Relaxed structures: amorphous Hf17W9Te74 oxide

A learned potential made each cell by melting and quenching, and DFT then relaxed it at 0 K.

A cell of the glass, with its volume free (Hf5O67Te24W3), relaxed in r2SCAN+rVV10:
99
Lattice="11.4339 0 0 0 11.4339 0 0 0 11.4339" pbc="T T T"
O 5.056 10.785 0.074
O 9.756 0.847 0.262
O 6.463 2.801 0.372
Te 10.43 3.377 0.622
O 0.02 7.603 0.704
O 10.628 5.186 0.979
Te 7.077 7.385 1.005
O 2.767 10.843 1.074
O 7.95 5.549 1.158
Te 8.383 11.079 1.236
O 1.882 5.524 1.383
O 3.972 1.908 1.526
Te 1.659 7.533 1.619
O 6.658 9.472 1.623
O 0.566 2.922 1.664
Te 4.718 9.839 1.683
Te 0.695 11.165 1.92
O 9.162 3.292 2.017
O 5.452 4.443 1.953
O 7.542 1.043 2.066
Hf 7.083 3.099 2.269
O 8.469 7.649 2.31
O 5.921 7.052 2.592
O 1.057 9.399 2.63
Te 9.083 5.791 2.734
Te 1.125 4.439 2.857
Te 4.539 5.735 2.986
O 4.929 11.168 3.021
O 10.592 0.04 3.107
O 1.61 0.574 3.302
Te 4.129 1.537 3.339
O 2.832 3.858 3.326
O 0.941 6.963 3.311
O 5.789 2.343 3.603
O 7.681 4.758 3.619
O 3.877 7.855 4.124
O 10.388 8.646 4.06
O 0.693 2.83 4.675
O 5.166 5.264 4.673
Te 0.76 8.524 4.698
Hf 11.393 0.863 4.782
O 9.654 2.136 4.795
O 8.572 6.792 4.778
Te 8.591 8.704 4.81
O 7.404 0.651 5.246
Hf 7.038 5.536 5.562
O 6.225 7.588 5.646
O 0.384 10.348 5.62
O 7.357 3.405 5.748
O 1.622 5.048 5.813
W 4.459 8.096 5.78
O 1.901 0.989 5.87
Te 2.109 2.991 5.924
O 4.056 9.852 5.926
W 8.453 2.069 6.137
O 0.014 7.347 6.107
O 4.708 0.917 6.37
O 10.118 0.487 6.529
O 8.922 9.064 6.574
Te 6.272 11.367 6.636
O 3.287 7.054 6.666
Te 0.173 5.606 6.895
O 8.537 5.577 7.023
O 5.98 5.231 7.344
Hf 2.943 11.249 7.265
O 0.89 3.049 7.406
Te 10.895 10.481 7.525
O 9.212 2.95 7.551
O 7.362 1.123 7.677
O 5.022 8.267 7.959
O 2.385 9.447 7.965
O 0.87 0.141 8.146
Te 4.497 4.503 8.189
O 1.195 6.316 8.341
O 2.799 1.537 8.43
O 4.833 10.929 8.559
Te 8.478 4.653 8.654
Hf 2.969 7.686 8.694
O 10.239 4.956 9.142
O 9.603 10.895 9.109
W 1.159 2.135 9.185
O 3.981 5.935 9.23
Te 8.76 8.17 9.443
Te 5.541 9.379 9.394
O 10.803 1.893 9.517
O 10.643 7.817 9.494
O 5.493 3.717 9.58
O 7.975 6.47 9.599
Te 8.938 1.035 9.903
O 1.527 3.66 9.947
O 4.08 8.646 10.291
Te 0.296 6.455 10.391
O 1.851 7.534 10.423
O 4.35 1.569 10.486
Te 3.214 0.043 10.714
O 1.6 1.14 10.799
O 7.656 11.227 10.886
O 8.578 8.467 11.276
Te 4.673 3.197 11.411

A cell of the glass, with its volume free (Hf6O69Te24W3), relaxed in r2SCAN+rVV10:
102
Lattice="11.617 0 0 0 11.617 0 0 0 11.617" pbc="T T T"
O 2.42 4.926 0.068
Te 2.429 2.21 0.273
Te 4.13 5.624 0.341
Te 9.124 7.668 0.539
O 1.962 0.434 0.724
Te 6.022 0.74 0.805
Te 9.224 11.104 0.833
O 9.99 1.656 0.876
O 0.118 5.892 1.037
O 3.362 9.608 1.231
O 10.788 8.747 1.264
O 6.332 2.481 1.393
O 8.754 4.101 1.673
Te 0.965 8.302 1.731
O 7.522 11.559 1.765
O 4.711 0.304 2.075
Te 6.983 4.552 2.084
O 3.312 6.562 2.071
O 8.233 8.531 2.142
O 11.34 3.442 2.246
Hf 2.859 11.144 2.592
O 5.473 8.524 2.714
O 1.227 9.906 2.687
Te 9.907 2.305 2.824
Te 11.467 5.365 2.809
O 7.559 6.218 2.82
O 4.335 4.282 3.081
O 2.304 1.334 3.265
O 1.613 4.713 3.314
O 0.645 7.25 3.283
W 6.951 8.044 3.443
O 11.243 1.162 3.567
Te 3.275 5.66 3.712
O 7.043 3.696 3.821
Te 5.522 2.585 4.46
O 7.542 9.359 4.548
O 3.406 10.583 4.469
O 10.045 3.463 4.631
Te 1.326 2.058 4.655
O 6.32 6.991 4.915
Te 9.032 4.798 5.457
O 6.736 1.772 5.647
O 3.198 2.132 5.56
O 11.026 9.925 5.593
O 5.069 3.925 5.727
O 0.923 0.558 5.788
Te 10.553 0.056 5.897
O 10.614 5.635 6.017
Te 2.818 9.726 6.041
Te 8.992 8.8 6.15
O 2.136 4.452 6.202
O 4.312 8.616 6.225
O 8.853 10.615 6.712
Hf 5.765 7.298 6.809
Te 3.523 3.35 7.038
O 8.702 3.686 6.976
O 7.361 8.517 7.116
Te 6.349 0.294 7.228
Hf 0.529 5.123 7.26
O 3.375 10.943 7.323
O 4.194 6.001 7.367
O 7.091 5.781 7.455
O 0.898 7.16 7.596
O 5.022 1.614 7.736
O 0.019 3.252 7.659
O 9.928 8.164 7.797
O 10.903 0.373 7.853
O 2.412 1.932 8.105
Te 7.135 4.031 8.091
O 7.814 1.162 8.203
Hf 0.537 1.82 8.816
O 1.967 4.992 8.922
Te 3.286 6.442 8.949
O 5.527 7.873 8.912
O 5.69 11.142 8.879
Hf 3.761 0.451 8.999
O 11.022 5.634 8.974
W 11.256 7.564 8.965
O 0.266 9.396 9.078
Te 9.245 0.063 9.171
O 1.634 0.073 9.554
O 9.967 1.857 9.618
O 8.13 4.274 9.628
Te 7.018 8.647 9.77
O 4.447 5.306 9.987
O 2.763 9.18 9.965
O 0.914 7.095 10.377
O 10.014 7.725 10.353
O 3.715 1.974 10.555
O 1.032 2.747 10.635
Te 0.89 10.308 10.598
Hf 0.588 5.121 10.715
O 10.78 11.237 10.702
O 4.082 11.118 10.822
O 8.3 0.325 10.956
O 7.446 7.225 10.969
Te 9.074 2.954 11.093
O 10.453 4.139 11.075
O 5.916 9.336 11.197
W 4.042 9.356 11.228
O 3.959 7.401 11.393
O 8.668 9.478 11.5

A cell of the glass, with its volume free (Hf5O67Te24W3), relaxed in r2SCAN+rVV10:
99
Lattice="11.4464 0 0 0 11.4464 0 0 0 11.4464" pbc="T T T"
O 6.727 3.696 0.074
O 10.811 3.096 0.169
Hf 10.03 5.092 0.437
O 4.641 10.722 0.399
O 10.781 0.078 0.478
O 8.879 6.68 0.796
O 8.319 1.559 0.935
O 6.561 8.875 0.855
Te 0.828 9.967 0.999
O 4.376 5.059 1.069
O 10.763 8.855 1.13
Hf 8.769 8.581 1.17
Te 4.091 0.807 1.377
O 5.689 1.805 1.644
O 1.843 8.277 1.658
O 1.256 1.863 1.768
O 8.844 4.017 1.804
W 7.366 3 1.856
Te 9.78 0.711 1.971
O 11.259 5.284 2.13
Te 1.768 6.442 2.194
O 8.624 10.68 2.168
Te 4.998 8.681 2.489
O 6.376 4.396 2.608
O 6.094 7.166 2.764
O 2.746 3.805 2.982
O 11.293 10.846 3.001
O 6.059 10.114 3.053
Hf 4.525 4.785 3.245
O 8.538 8.455 3.226
O 3.348 6.514 3.266
O 7.585 2.226 3.517
Te 1.426 2.675 3.718
O 0.804 6.8 3.823
Te 10.432 6.017 3.875
O 2.451 1.186 4.156
O 1.964 9.849 4.181
Te 7.772 9.881 4.242
Te 0.084 9.569 4.367
Te 5.763 1.505 4.461
Te 7.108 6.507 4.46
O 4.519 8.823 4.5
O 4.932 3.164 4.552
O 10.633 4.304 4.587
O 5.374 5.883 4.888
O 9.609 10.256 5.086
O 7.081 8.261 5.257
O 2.072 3.506 5.572
Hf 2.703 11.171 5.597
O 4.613 0.405 5.738
O 10.405 6.875 5.675
O 10.895 1.887 5.824
Te 3.675 7.813 5.852
O 0.409 10.717 5.952
O 6.783 1.649 6.091
Te 9.924 3.331 6.398
O 7.621 5.983 6.381
O 1.518 6.15 6.386
O 2.971 9.375 6.622
O 6.757 10.368 6.767
Te 10.187 11.147 6.953
W 2.062 4.506 7.056
O 2.24 0.828 7.171
O 11.268 4.416 7.219
O 3.732 5.067 7.251
W 6.102 0.383 7.435
Hf 11.204 6.538 7.435
O 4.906 7.881 7.44
O 9.774 9.385 7.587
Te 7.702 7.218 7.832
O 4.786 2.322 7.93
Te 5.718 4.292 8.007
O 9.829 2.422 8.271
O 2.148 3.155 8.393
O 9.407 6.659 8.388
O 0.583 8.161 8.355
O 4.57 11.281 8.355
O 7.304 3.333 8.493
Te 3.18 1.475 8.643
O 11.349 11.042 8.618
O 7.23 0.647 8.767
O 1.331 5.533 8.758
O 6.675 5.985 8.856
Te 4.192 8.732 9.082
Te 10.927 9.312 9.363
O 6.019 9.184 9.602
Te 8.642 2.732 9.713
O 4.854 4.393 9.755
O 4.132 7.22 10.113
O 9.108 4.484 10.161
Te 1.846 5.755 10.537
O 1.099 9.631 10.575
O 8.445 9.555 10.825
O 0.078 6.171 10.966
Te 6.695 10.324 11.02
O 1.903 3.99 11.254
Te 5.735 5.319 11.252
O 3.372 1.747 11.423
Te 1.025 2.264 11.387

A cell of the glass, with its volume free (Hf6O69Te24W3), relaxed in r2SCAN+rVV10:
102
Lattice="11.6876 0 0 0 11.6876 0 0 0 11.6876" pbc="T T T"
Hf 4.3 2.37 0.042
O 0.14 5.252 0.229
O 9.436 10.891 0.173
O 6.088 3.225 0.334
W 10.212 1.041 0.354
O 8.293 4.27 0.569
O 0.136 8.03 0.637
O 8.595 1.543 0.834
O 10.992 2.648 0.814
Te 4.512 9.325 0.975
O 2.629 9.106 1.111
Te 0.946 3.801 1.21
Te 4.024 5.27 1.251
Te 9.006 9.354 1.303
O 11.354 0.149 1.567
O 2.197 5.562 1.65
O 4.045 1.068 1.67
O 5.149 7.806 1.799
Te 7.505 3.155 1.922
O 3.903 3.455 1.896
O 7.312 9.976 1.936
Te 1.031 7.995 2.334
O 1.649 1.77 2.573
O 6.5 4.784 2.602
Te 1.245 11.503 2.568
O 0.299 9.637 2.825
O 4.733 10.208 2.82
O 0.219 4.27 2.864
Te 10.17 5.457 3.003
W 3.608 1.906 3.249
O 8.947 3.501 3.235
O 11.213 7.1 3.232
O 4.124 5.649 3.534
O 8.426 6.605 3.498
Te 6.279 9.543 3.693
O 5.322 2.199 3.936
Te 6.784 5.916 4.081
O 3.274 0.515 4.303
O 2.795 3.303 4.342
O 6.872 11.217 4.3
O 0.464 11.65 4.299
Te 2.567 5.189 4.445
O 10.273 4.992 4.81
O 10.815 2.144 5.101
Te 3.058 9.43 5.074
O 7.669 1.681 5.243
Hf 9.152 3.328 5.331
O 9.097 8.932 5.281
O 7.429 4.653 5.351
O 4.909 9.495 5.375
Te 5.881 0.937 5.456
Te 0.642 1.268 5.741
O 2.832 7.666 5.736
O 3.266 5.165 6.189
O 0.072 8.798 6.221
Te 8.746 0.143 6.55
O 2.495 10.272 6.619
W 10.04 8.455 6.663
O 5.528 2.404 6.94
O 11.538 11.676 6.851
O 6.899 0.01 7.017
O 9.257 1.868 7.089
O 9.951 6.706 7.063
O 9.226 4.196 7.314
Hf 2.843 6.697 7.532
Te 8.131 5.7 7.635
O 8.302 8.8 7.837
Hf 0.867 10.011 7.889
O 0.237 2.804 7.963
Te 4.781 3.72 7.995
O 2.988 2.748 8.134
O 10.561 9.581 8.185
O 6.725 4.528 8.356
O 4.614 6.907 8.361
O 1.724 8.125 8.397
O 1.809 5.28 8.536
O 8.953 11.541 8.511
O 4.543 0.011 8.664
O 1.809 11.644 8.708
Hf 9.928 2.666 8.847
Te 1.554 3.496 9.13
Te 6.268 0.474 9.437
Te 8.823 9.807 9.365
O 8.507 5.799 9.543
O 5.299 2.961 9.691
O 6.867 10.349 9.747
O 8.248 2.746 9.795
O 10.688 4.296 9.809
Te 5.702 7.485 9.821
O 11.185 7.08 9.897
Te 3.116 11.435 9.994
O 0.73 9.677 10.112
O 10.558 1.237 10.278
Hf 7.038 4.149 10.478
Te 1.148 7.918 10.539
O 2.743 1.441 10.71
O 5.839 5.858 10.702
O 4.248 8.149 10.763
Te 10.201 5.739 10.914
O 5.322 0.581 11.074
O 3.458 4.24 11.319
O 8.404 8.282 11.638

A cell of the glass, with its volume free (Hf5O67Te24W3), relaxed in r2SCAN+rVV10:
99
Lattice="11.531 0 0 0 11.531 0 0 0 11.531" pbc="T T T"
O 10.987 3.857 0.065
Te 7.024 4.216 0.115
O 4.618 6.239 0.114
O 1.817 7.288 0.259
Te 1.431 9.302 0.549
W 5.693 10.083 0.584
O 1.838 1.864 0.941
O 4.48 8.753 0.919
O 7.149 9.155 0.946
O 10.733 6.332 1.12
Te 0.203 0.982 1.173
O 8.642 4.46 1.491
W 10.469 4.59 1.562
Hf 2.8 3.478 1.804
W 4.166 6.977 1.844
O 4.614 2.76 1.901
O 5.634 11.31 1.881
O 0.901 4.355 2.208
O 3.444 5.357 2.324
O 11.439 9.125 2.26
O 7.522 2.154 2.472
O 0.854 0.079 2.727
O 10.423 2.882 2.697
O 5.709 6.942 2.684
O 3.073 7.906 2.925
O 9.723 11.421 2.905
Hf 5.688 1.551 2.987
Te 0.925 6.384 3.484
O 10.736 5.373 3.599
Te 7.757 8.29 3.551
Hf 8.981 1.639 3.744
O 2.083 2.625 3.715
Te 11.086 10.298 3.651
O 8.274 6.459 3.777
O 4.034 0.733 3.944
Te 7.291 4.688 3.904
Hf 0.239 3.528 4.183
O 9.417 8.93 4.248
O 7.01 0.407 4.268
O 5.638 3.075 4.562
O 8.629 3.609 4.596
O 1.507 5.135 4.749
O 11.031 1.691 4.792
Te 4.18 9.725 4.78
O 0.346 7.568 4.909
Te 2.547 1.133 4.972
O 2.507 10.506 5.074
O 6.812 8.498 5.165
O 6.725 5.239 5.639
Te 5.032 6.585 5.618
O 8.852 1.008 5.756
Te 10.195 7.22 5.856
O 3.804 8.248 5.967
O 5.128 10.785 6.045
Te 7.087 0.055 6.118
O 3.532 2.311 6.205
O 11.15 3.669 6.249
O 4.053 5.108 6.255
Te 5.164 3.283 6.41
O 10.629 8.9 6.686
O 6.284 1.579 6.839
Hf 10.562 1.593 6.766
O 11.318 11.361 7.25
O 10.85 6.15 7.269
O 8.407 7.458 7.343
O 5.696 7 7.372
O 1.706 9.536 7.576
Te 6.916 8.553 7.702
Te 0.171 4.45 7.909
O 9.067 1.916 8.166
Te 11.414 9.731 8.183
O 0.211 2.452 8.343
O 4.313 9.746 8.548
O 2.967 0.636 8.617
O 8.562 10.01 8.615
O 3.252 3.654 8.75
Te 2.802 8.529 8.796
O 10.097 4.341 8.966
O 0.893 7.566 9.043
Te 4.742 0.068 9.19
Te 8.31 6.249 9.223
O 7.034 7.755 9.47
Te 2.629 2.199 9.807
Te 9.756 2.402 9.818
O 9.725 7.273 9.867
O 5.709 4.415 10.028
Te 3.988 5.188 10.11
O 2.189 9.589 10.239
O 4.388 1.772 10.352
O 9.334 0.433 10.546
O 7.991 3.065 10.493
Te 8.654 10.212 10.479
O 6.804 10.746 10.588
Te 0.138 6.832 10.713
O 4.406 10.839 10.902
O 7.798 5.843 11.094
O 11.327 8.664 11.235
O 3.023 4.043 11.315
O 0.577 11.111 11.51

A cell of the glass, with its volume free (Hf6O69Te24W3), relaxed in r2SCAN+rVV10:
102
Lattice="11.5878 0 0 0 11.5878 0 0 0 11.5878" pbc="T T T"
Te 8.238 0.313 0.171
Te 10.853 4.414 0.723
O 3.247 10.684 0.745
O 7.633 4.017 0.837
Te 3.717 8.71 0.823
O 3.587 6.578 1.123
O 0.431 0.183 1.244
O 6.171 11.526 1.213
O 9.573 6.084 1.322
O 4.013 1.608 1.515
O 2.564 4.015 1.599
Te 0.218 9.961 1.818
O 10.054 3.217 1.958
Te 6.254 4.203 2.01
O 2.58 8.686 2.318
O 9.953 10.168 2.291
Te 2.537 5.83 2.506
O 6.681 2.362 2.569
Te 5.432 0.876 2.657
Te 2.458 2.465 2.765
O 9.656 0.997 2.925
O 11.262 7.712 2.854
O 7.452 5.371 3.043
W 9.763 6.79 2.968
Te 6.52 9.079 3.385
O 4.003 5.34 3.485
O 4.763 9.883 3.512
O 0.915 10.26 3.532
O 5.661 7.306 3.621
O 8.482 7.918 3.601
O 4.042 2.481 3.819
Te 9.659 2.726 3.821
O 7.573 11 3.766
O 10.129 5.509 4.135
Te 9.419 11.063 4.062
O 2.041 3.836 4.188
Hf 2.852 9.474 4.23
O 11.43 2.639 4.342
O 5.943 4.248 4.648
Te 6.582 6.027 4.74
O 2.497 7.462 4.711
O 2.833 11.47 4.945
Hf 3.978 4.053 5.203
O 6.812 8.993 5.344
O 9.384 1.129 5.358
O 4.801 6.042 5.914
O 4.137 8.925 5.919
Te 0.717 4.02 5.96
O 1.464 9.561 6.013
Te 1.288 11.501 6.035
Te 11.115 8.47 6.062
O 2.523 5.141 6.213
Te 3.229 7.043 6.42
O 1.744 2.533 6.52
O 7.613 2.657 6.585
O 9.404 7.583 6.646
O 4.511 2.797 6.719
Te 5.736 9.722 6.769
O 10.471 3.052 7.045
Te 9.039 5.75 7
O 0.481 7.073 7.003
O 10.713 9.835 7.232
Te 9.088 1.754 7.286
O 7.337 6.09 7.612
O 2.152 0.082 7.675
Te 5.805 1.905 7.747
O 7.612 10.398 7.695
O 5.715 8.247 7.879
O 0.696 4.519 7.968
Hf 2.414 2.032 8.48
O 10.064 5.666 8.58
O 4.303 1.248 8.846
O 6.217 3.308 8.855
W 0.56 6.401 8.904
O 8.95 2.961 8.973
O 4.98 5.894 8.971
O 2.298 6.607 8.992
Te 8.8 9.856 9.038
O 0.438 1.897 9.053
O 3.164 3.734 9.198
Hf 10.885 3.614 9.267
W 6.509 7.033 9.342
O 8.13 8.132 9.262
O 0.078 8.007 9.545
Te 1.933 9.386 9.5
O 3.648 10.334 9.764
O 7.358 5.727 10.211
O 0.75 10.587 10.238
Te 3.954 4.989 10.329
O 0.294 5.265 10.323
Hf 7.519 3.668 10.417
O 7.653 10.528 10.526
O 2.406 1.191 10.583
O 9.888 0.496 10.721
O 5.742 7.866 10.662
Hf 0.271 0.871 10.94
O 7.339 1.656 10.863
O 9.598 4.215 10.917
Te 4.031 0.255 10.953
O 5.371 4.053 11.143
O 2.287 8.391 11.151
O 0.016 2.865 11.322
